Relaxed crystal structures

RbKO (Pnma), relaxed in r2SCAN:
{"group": "Pnma", "cell": {"a": 6.888, "b": 4.46, "c": 8.892}, "sites": [["K", "4c", 0.986, 0.25, 0.641], ["Rb", "4c", 0.1337, 0.25, 0.0995], ["O", "4c", 0.728, 0.25, 0.0865]]}

Rb3KO2 (P21/m), relaxed in r2SCAN:
{"group": "P2_1/m", "cell": {"a": 7.026, "b": 4.53, "c": 8.79, "beta": 87.87}, "sites": [["K", "2e", 0.9866, 0.25, 0.642], ["Rb", "2e", 0.5066, 0.25, 0.8435], ["Rb", "2e", 0.131, 0.25, 0.0928], ["Rb", "2e", 0.6412, 0.25, 0.406], ["O", "2e", 0.7372, 0.25, 0.0906], ["O", "2e", 0.2301, 0.25, 0.4108]]}
